Relaxed structures from a DFT study of anatase TiO2 with 1 In for Ti and 1 V for Ti in 8 formula units; lowest arrangement found, stress-free

They can include metastable forms, forms that only their symmetry keeps from distorting, and reference structures, such as a clean host or a free molecule. Many lattices were held, and may come from another functional. Learned potentials proposed many of the starting structures, and made any amorphous part.

A crystal, started in the anatase structure (InTi6VO16), loosely relaxed in PBEsol with the lattice free:
{"group": "Cm", "cell": {"a": 7.585, "b": 7.544, "c": 9.855, "beta": 90.87}, "sites": [["In", "2a", 0.4984, 0.5, 0.5036], ["O", "2a", 0.0009, 0, 0.2731], ["O", "2a", 0.0051, 0, 0.7222], ["O", "2a", 0.0074, 0.5, 0.285], ["O", "2a", 0.2194, 0.5, 0.5653], ["O", "2a", 0.2328, 0, 0.9545], ["O", "2a", 0.2571, 0.5, 0.9566], ["O", "2a", 0.2742, 0, 0.5706], ["O", "2a", 0.4968, 0, 0.7591], ["O", "4b", 0.2473, 0.2468, 0.1957], ["O", "4b", 0.2512, 0.2438, 0.7949], ["O", "4b", 0.487, 0.2424, 0.4381], ["O", "4b", 0.4943, 0.2394, 0.0363], ["Ti", "2a", 0.0002, 0.5, 0.4812], ["Ti", "2a", 0.2767, 0.5, 0.7602], ["Ti", "4b", 0.2383, 0.2491, 0.9978], ["Ti", "4b", 0.4975, 0.2534, 0.2375], ["V", "2a", 0.2812, 0, 0.7599]]}

A crystal, started in the anatase structure (1 In, 16 O, 6 Ti and 1 V atoms), loosely relaxed in PBEsol with the lattice free:
24
Lattice="3.7637 3.8252 0.035 3.7699 -3.8315 -0.0155 -0.0233 -0.0623 -9.7191" pbc="T T T"
Ti 3.762 -3.778 -9.696
Ti 3.731 0.051 -9.704
O 3.74 -1.926 -9.358
O 3.758 1.898 -9.332
O 3.741 -3.847 -7.793
O 3.766 -0.018 -7.762
Ti 3.752 -1.927 -7.373
Ti 3.775 1.883 -7.344
O 5.633 -1.94 -7.03
O 1.867 -1.918 -6.946
O 3.643 -1.983 -5.391
O 3.846 1.87 -5.361
In 5.625 -1.948 -4.856
Ti 5.625 1.89 -4.801
O 1.883 -0.123 -4.248
O 5.624 0.051 -4.171
O 5.666 1.821 -2.655
O 5.674 -1.872 -2.576
Ti 1.957 -0.267 -2.357
V 5.735 -0.202 -2.316
O 3.811 -0.034 -1.974
O 7.507 -0.03 -1.996
O 1.882 0.034 -0.396
O 5.664 0.043 -0.429

A crystal, started in the anatase structure (InTi6VO16), relaxed in PBEsol with the lattice free:
{"group": "Cmm2", "cell": {"a": 7.385, "b": 7.599, "c": 10.129}, "sites": [["In", "2a", 0, 0, 0.006], ["O", "2a", 0, 0, 0.224], ["O", "2a", 0, 0, 0.8007], ["O", "2b", 0, 0.5, 0.2168], ["O", "2b", 0, 0.5, 0.7481], ["O", "4c", 0.25, 0.25, 0.3097], ["O", "4c", 0.25, 0.25, 0.7017], ["O", "4d", 0.2067, 0.5, 0.9499], ["O", "4d", 0.2291, 0, 0.5468], ["O", "4e", 0, 0.2631, 0.0718], ["O", "4e", 0, 0.2674, 0.4635], ["Ti", "4c", 0.25, 0.25, 0.5101], ["Ti", "4d", 0.2453, 0.5, 0.7386], ["Ti", "4e", 0, 0.2451, 0.2665], ["V", "2b", 0, 0.5, 0.0327]]}

A crystal, started in the anatase structure (InTi6VO16), relaxed in r2SCAN+rVV10 with the lattice free:
{"group": "Cmm2", "cell": {"a": 7.398, "b": 7.613, "c": 10.06}, "sites": [["In", "2a", 0, 0, 0.0061], ["O", "2a", 0, 0, 0.2249], ["O", "2a", 0, 0, 0.7997], ["O", "2b", 0, 0.5, 0.2169], ["O", "2b", 0, 0.5, 0.7492], ["O", "4c", 0.25, 0.25, 0.3082], ["O", "4c", 0.25, 0.25, 0.7028], ["O", "4d", 0.2087, 0.5, 0.9515], ["O", "4d", 0.2285, 0, 0.5464], ["O", "4e", 0, 0.2631, 0.0698], ["O", "4e", 0, 0.2684, 0.4639], ["Ti", "4c", 0.25, 0.25, 0.5101], ["Ti", "4d", 0.2452, 0.5, 0.7398], ["Ti", "4e", 0, 0.2449, 0.266], ["V", "2b", 0, 0.5, 0.0322]]}

A crystal, started in the anatase structure (InTi6VO16), relaxed in LDA with the lattice free:
{"group": "Cmm2", "cell": {"a": 7.347, "b": 7.531, "c": 9.996}, "sites": [["In", "2a", 0, 0, 0.0059], ["O", "2a", 0, 0, 0.2241], ["O", "2a", 0, 0, 0.7993], ["O", "2b", 0, 0.5, 0.2158], ["O", "2b", 0, 0.5, 0.7523], ["O", "4c", 0.25, 0.25, 0.3088], ["O", "4c", 0.25, 0.25, 0.7029], ["O", "4d", 0.2105, 0.5, 0.9502], ["O", "4d", 0.2296, 0, 0.5465], ["O", "4e", 0, 0.2638, 0.0699], ["O", "4e", 0, 0.2678, 0.4637], ["Ti", "4c", 0.25, 0.25, 0.5101], ["Ti", "4d", 0.2456, 0.5, 0.7405], ["Ti", "4e", 0, 0.2456, 0.2666], ["V", "2b", 0, 0.5, 0.0302]]}
